Relaxed structures: P21/m HfSe3(10-1) on P-4m2 AlInAs2(100) [zincblende (110)]

2 cells of HfSe3(10-1) on 3 of AlInAs2(100), with [010] along [011]; the film is strained by −1.1% and −3.3% in the plane and +0.9% along its normal. The learned potential PET-MAD placed the film on the substrate, for up to three pairs of terminations. DFT then relaxed up to 6 Å on each side of the interface, with the rest of the substrate held and the rest of the film rigid, and the same atoms of each slab alone.

The strained slab of P21/m HfSe3(10-1) alone (20 Hf and 60 Se atoms), relaxed in r2SCAN+rVV10:
80
Lattice="4.1398 5.8982 0 -8.2796 5.8982 0 0 0 36" pbc="T T F"
Se -7.472 7.046 6.522
Se -5.402 9.995 6.522
Se -2.104 3.195 6.726
Se -0.034 6.144 6.726
Se -4.066 6.845 6.928
Se -1.996 9.794 6.928
Hf 0.493 3.571 7.516
Hf 2.563 6.52 7.516
Hf -5.922 5.949 8.669
Hf -3.853 8.898 8.669
Se -1.644 2.874 9.027
Se 0.426 5.824 9.027
Se -3.275 6.292 9.083
Se -1.205 9.241 9.083
Se -6.348 8.451 9.564
Se -4.279 11.4 9.564
Se -5.737 5.814 11.587
Se -3.667 8.763 11.587
Se -0.537 2.069 11.909
Se 1.533 5.018 11.909
Se -2.262 5.522 11.946
Se -0.192 8.471 11.946
Hf -6.19 8.348 12.391
Hf -4.12 11.297 12.391
Hf -4.163 4.68 13.678
Hf -2.093 7.629 13.678
Se 0.187 1.605 14.119
Se 2.257 4.554 14.119
Se -1.532 5.063 14.161
Se 0.538 8.012 14.161
Se -4.615 7.215 14.481
Se -2.545 10.164 14.481
Se -3.993 4.572 16.551
Se -1.923 7.521 16.551
Se -0.518 4.28 16.911
Se -7.072 6.725 16.874
Se 1.552 7.229 16.911
Se -5.003 9.674 16.874
Hf -4.447 7.106 17.356
Hf -2.377 10.055 17.356
Hf -2.419 3.438 18.642
Hf -0.349 6.387 18.642
Se 0.212 3.821 19.126
Se -6.349 6.261 19.084
Se 2.282 6.77 19.126
Se -4.279 9.21 19.084
Se -2.872 5.973 19.445
Se -0.802 8.922 19.445
Se -2.249 3.33 21.516
Se -0.179 6.279 21.516
Se -5.329 5.482 21.838
Se -3.259 8.431 21.838
Se 1.226 3.038 21.875
Se 3.296 5.987 21.875
Hf -2.703 5.863 22.321
Hf -0.633 8.812 22.321
Hf -0.675 2.196 23.607
Hf 1.395 5.145 23.607
Se -4.605 5.019 24.049
Se -2.535 7.968 24.049
Se -6.324 8.477 24.09
Se -4.254 11.426 24.09
Se -1.128 4.731 24.41
Se 0.942 7.68 24.41
Se -0.524 2.097 26.431
Se 1.546 5.046 26.431
Se -3.592 4.251 26.903
Se -1.522 7.2 26.903
Se -5.234 7.675 26.942
Se -3.165 10.624 26.942
Hf -0.953 4.602 27.332
Hf 1.117 7.551 27.332
Hf -7.357 6.973 28.472
Hf -5.287 9.922 28.472
Se -2.818 3.716 29.07
Se -0.748 6.665 29.07
Se -4.761 7.352 29.245
Se -2.691 10.301 29.245
Se 0.61 3.498 29.461
Se 2.679 6.447 29.461

The interface (18 Al, 36 As, 20 Hf, 18 In and 60 Se atoms), relaxed in r2SCAN+rVV10:
152
Lattice="4.1398 5.8982 0 -8.2796 5.8982 0 0 0 61.44" pbc="T T F"
As -0.004 1.471 6.61
As -4.144 7.369 6.61
As -0.004 7.369 6.61
Al -2.074 2.555 7.353
Al -6.213 8.454 7.353
Al -2.074 8.454 7.353
In 0.002 0.035 8.841
In -4.138 5.933 8.841
In 0.002 5.933 8.841
As -2.07 4.321 9.02
As 2.07 4.321 9.02
As -2.069 10.219 9.02
As 0 1.577 11.007
As -4.14 7.475 11.007
As 0 7.475 11.007
Al -2.07 2.933 11.062
Al -6.21 8.831 11.062
Al -2.07 8.831 11.062
In 0 0 13.105
As -2.07 4.297 13.105
As 2.07 4.297 13.105
In -4.14 5.898 13.105
In 0 5.898 13.105
As -2.07 10.195 13.105
As 0 1.601 15.175
Al -2.07 2.949 15.175
Al 2.07 2.949 15.175
As -4.14 7.499 15.175
As 0 7.499 15.175
Al -2.07 8.847 15.175
In 0 0 17.245
As -2.07 4.297 17.245
As 2.07 4.297 17.245
In -4.14 5.898 17.245
In 0 5.898 17.245
As -2.07 10.195 17.245
As 0 1.601 19.315
Al -2.07 2.949 19.315
Al 2.07 2.949 19.315
As -4.14 7.499 19.315
As 0 7.499 19.315
Al -2.07 8.847 19.315
In 0 0 21.385
As -2.07 4.297 21.385
As 2.07 4.297 21.385
In -4.14 5.898 21.385
In 0 5.898 21.385
As -2.07 10.195 21.385
As 0 1.601 23.455
Al -2.07 2.949 23.455
Al 2.07 2.949 23.455
As -4.14 7.499 23.455
As 0 7.499 23.455
Al -2.07 8.847 23.455
As -2.079 4.315 25.488
As 2.031 4.317 25.486
In -4.124 5.922 25.537
As -2.052 10.212 25.55
In -4.155 11.77 25.505
In -0.027 5.94 25.567
As -0.077 1.623 27.524
Al 2.014 2.895 27.48
Al -2.115 3.026 27.572
As -4.124 7.595 27.558
Al -2.029 8.862 27.625
As 0.003 7.497 27.7
As 2.066 4.225 29.491
As -6.148 4.571 29.549
In -0.075 5.662 29.603
In 4.045 5.947 29.57
In -3.973 6.048 29.625
As -2.184 4.203 29.683
Se 1.754 3.301 31.788
Se -1.78 9.907 31.929
Se -0.416 0.416 32.055
Se -3.78 6.972 32.08
Se -0.309 6.785 32.273
Se -2.07 3.582 32.451
Hf -6.275 6.587 33.114
Hf -4.235 9.626 33.096
Hf -2.027 5.716 34.129
Hf 0.128 8.695 34.229
Se 0.67 6.03 34.315
Se -6.098 8.62 34.635
Se -1.462 3.163 34.755
Se -4.548 5.307 34.902
Se -2.447 8.272 34.853
Se -3.82 11.441 34.862
Se -1.871 5.638 37.019
Se 0.199 8.587 37.019
Se -4.95 7.79 37.341
Se -2.881 10.739 37.341
Se -0.466 2.396 37.378
Se 1.604 5.345 37.378
Hf -4.394 5.222 37.823
Hf -2.325 8.171 37.823
Hf -0.297 4.503 39.109
Hf 1.773 7.452 39.109
Se 0.264 1.937 39.593
Se 2.334 4.886 39.593
Se -4.227 7.326 39.551
Se -2.157 10.275 39.551
Se -2.819 4.089 39.912
Se -0.749 7.038 39.912
Se -0.127 4.395 41.983
Se 1.943 7.344 41.983
Se -3.207 6.548 42.305
Se -7.002 7.052 42.343
Se -1.137 9.497 42.305
Se -4.932 10.001 42.343
Hf -2.651 3.98 42.788
Hf -0.581 6.929 42.788
Hf 1.447 3.261 44.074
Hf 3.517 6.21 44.074
Se -2.483 6.084 44.516
Se -0.413 9.033 44.516
Se -6.272 6.593 44.558
Se -4.202 9.542 44.558
Se -1.076 2.847 44.877
Se 0.994 5.796 44.877
Se 1.617 3.153 46.948
Se 3.686 6.102 46.948
Se -1.463 5.306 47.27
Se -5.258 5.81 47.307
Se 0.607 8.255 47.27
Se -3.188 8.759 47.307
Hf -0.907 2.737 47.752
Hf 1.163 5.686 47.752
Hf -5.089 7.917 49.038
Hf -3.019 10.866 49.038
Se -0.739 4.842 49.48
Se -4.528 5.351 49.522
Se 1.331 7.791 49.48
Se -2.458 8.3 49.522
Se 0.668 1.605 49.842
Se 2.738 4.554 49.842
Se -4.938 7.818 51.862
Se -2.868 10.767 51.862
Se 0.274 4.074 52.335
Se 2.344 7.023 52.335
Se -3.439 4.549 52.374
Se -1.369 7.498 52.374
Hf 0.843 1.476 52.764
Hf 2.913 4.425 52.764
Hf -3.491 6.796 53.903
Hf -1.421 9.746 53.903
Se 1.048 3.539 54.502
Se 3.118 6.488 54.502
Se -2.965 4.226 54.676
Se -0.895 7.175 54.676
Se -5.874 6.27 54.893
Se -3.804 9.219 54.893
